Relaxed structures from a DFT study of the aqueous cleavage of the B-N bond of B(NH2)(OH)-NHB(NH2)2 (a cluster model of boron nitride) by F⁻; 3 further explicit waters

They can include metastable forms and fragments. Learned potentials proposed many of the starting structures.

The reactants' complex (2 B, 1 F, 14 H, 4 N and 4 O atoms, charge -1, singlet), relaxed in B3LYP-D4 in a continuum of water:
25
pbc="F F F"
N -0.37 2.125 1.896
B -1.599 1.663 1.335
N -2.842 1.98 1.973
N -1.622 0.873 0.114
B -0.568 0.423 -0.745
N -0.853 -0.409 -1.887
O 0.746 0.749 -0.443
F 2.453 -2.632 -0.379
O -0.098 -3.093 -0.879
O 2.542 -0.615 -1.957
O 1.826 -1.012 1.605
H 0.528 1.915 1.478
H -0.325 2.669 2.75
H -2.904 2.521 2.829
H -3.741 1.677 1.616
H -2.554 0.602 -0.19
H -1.807 -0.484 -2.23
H -0.175 -0.478 -2.64
H 1.406 0.333 -1.054
H -0.412 -2.217 -1.192
H 0.866 -2.951 -0.691
H 3.437 -0.244 -1.935
H 2.573 -1.426 -1.362
H 1.4 -0.304 1.085
H 2.094 -1.665 0.906

The products' complex (2 B, 1 F, 14 H, 4 N and 4 O atoms, charge -1, singlet), relaxed in B3LYP-D4 in a continuum of water:
25
pbc="F F F"
N 0.252 2.006 0.799
B 1.235 1.064 1.288
N 2.498 0.949 0.64
N 0.886 0.168 2.37
B -0.869 -0.179 -2.151
N 0.347 -0.904 -1.566
O -1.503 0.702 -1.16
F -0.472 0.643 -3.312
O -2.755 -0.976 0.627
O -1.854 -1.12 -2.696
O -0.185 -2.089 0.834
H 0.566 2.781 0.221
H -0.5 2.295 1.421
H 2.771 1.527 -0.146
H 3.194 0.259 0.903
H 1.634 -0.293 2.883
H 0.778 -1.518 -2.26
H 1.081 -0.259 -1.265
H -0.854 1.113 -0.548
H 0.176 -1.389 1.426
H -1.935 -1.489 0.813
H -2.195 -1.686 -1.989
H -2.421 -0.312 -0.025
H 0.119 0.42 2.987
H 0.007 -1.713 -0.092

An intermediate (2 B, 1 F, 14 H, 4 N and 4 O atoms, charge -1, singlet), relaxed in B3LYP-D4 in a continuum of water:
25
pbc="F F F"
N 0.568 1.779 -2.005
B -0.092 0.498 -1.761
N 0.098 -0.561 -2.715
N -0.821 0.286 -0.555
B -1.163 -1.043 0.091
N -1.895 -0.831 1.416
O 0.021 -1.911 0.382
F -1.99 -1.831 -0.866
O 2.826 1.33 -0.242
O -0.444 0.8 3.004
O 1.775 -0.331 1.754
H 0.196 2.6 -1.532
H 0.843 2.011 -2.957
H -0.438 -1.419 -2.66
H 0.514 -0.4 -3.626
H -0.814 1.07 0.091
H -2.793 -0.365 1.269
H -2.108 -1.719 1.875
H 0.488 -2.102 -0.444
H 2.085 1.491 -0.877
H 2.434 0.762 0.462
H -0.579 0.52 3.922
H -1.02 0.163 2.441
H 1.113 0.159 2.294
H 1.197 -0.955 1.241

An intermediate (2 B, 1 F, 14 H, 4 N and 4 O atoms, charge -1, singlet), relaxed in B3LYP-D4 in a continuum of water:
25
pbc="F F F"
N -1.578 2.396 -1.497
B -0.512 1.515 -1.207
N 0.739 1.564 -1.861
N -0.703 0.483 -0.12
B -0.809 -1.066 -0.61
N -1.39 -1.868 0.541
O 0.455 -1.554 -1.086
F -1.701 -1.022 -1.761
O 1.375 0.589 1.732
O 2.622 -1.374 0.692
O -0.15 -1.223 2.97
H -1.527 3.11 -2.217
H -2.468 2.367 -1.012
H 1.471 0.884 -1.687
H 0.944 2.212 -2.613
H -1.549 0.698 0.416
H -2.371 -1.64 0.723
H -1.359 -2.869 0.34
H 1.172 -1.538 -0.416
H 1.835 1.375 2.057
H 2.211 -0.532 1.127
H 0.092 0.558 0.575
H 3.353 -1.051 0.145
H -0.604 -1.516 2.128
H 0.451 -0.498 2.641

An intermediate (2 B, 1 F, 14 H, 4 N and 4 O atoms, charge -1, singlet), relaxed in B3LYP-D4 in a continuum of water:
25
pbc="F F F"
N -2.539 -1.204 0.203
B -1.721 -0.633 1.202
N -2.2 0.211 2.231
N -0.244 -0.945 1.169
B 0.724 0.08 0.206
N 0.736 1.479 0.815
O 0.331 -0.018 -1.116
F 2.05 -0.517 0.485
O 1.993 0.934 -2.795
O 2.586 2.8 -0.743
O -0.526 -2.273 -1.96
H -3.529 -0.999 0.119
H -2.142 -1.722 -0.577
H -1.599 0.611 2.943
H -3.169 0.501 2.3
H -0.084 -1.889 0.806
H 0.948 1.497 1.814
H -0.158 1.957 0.698
H 0.155 -0.932 2.112
H 2.685 0.265 -2.907
H 1.327 0.525 -2.107
H 1.924 2.364 -0.118
H 2.516 2.232 -1.541
H 0.083 -2.95 -1.632
H -0.148 -1.376 -1.607

A reactant or product on its own (2 B, 8 H, 4 N and 1 O atoms, singlet), relaxed in B3LYP-D4 in a continuum of water:
15
pbc="F F F"
N -0.621 2.007 1.46
B 0.115 0.943 0.843
N 1.485 0.731 1.188
N -0.56 0.101 -0.131
B -0.11 -1.018 -0.909
N -0.981 -1.689 -1.814
O 1.213 -1.44 -0.762
H -0.22 2.628 2.155
H -1.597 2.195 1.262
H 1.975 1.302 1.867
H 2.04 -0.01 0.778
H -1.534 0.349 -0.29
H -0.694 -2.483 -2.375
H -1.949 -1.419 -1.951
H 1.436 -2.196 -1.322

A reactant or product on its own (1 B, 6 H and 3 N atoms, singlet), relaxed in B3LYP-D4 in a continuum of water:
10
pbc="F F F"
N -0.375 -1.385 -0.024
B 0.011 -0.003 -0.004
N 0.636 0.551 1.163
N -0.214 0.821 -1.158
H -0.842 -1.818 -0.813
H -0.261 -2.003 0.771
H 0.904 1.526 1.237
H 0.793 0.019 2.012
H 0.018 1.808 -1.187
H -0.669 0.484 -1.998

A reactant or product on its own (1 B, 1 F, 3 H, 1 N and 1 O atoms, singlet), relaxed in B3LYP-D4 in a continuum of water:
7
pbc="F F F"
N -0.543 -0.766 0.068
B 0.456 0.195 0.262
O 0.616 1.362 -0.434
F 1.391 -0.012 1.234
H -1.271 -0.678 -0.634
H -0.6 -1.612 0.627
H -0.048 1.511 -1.124
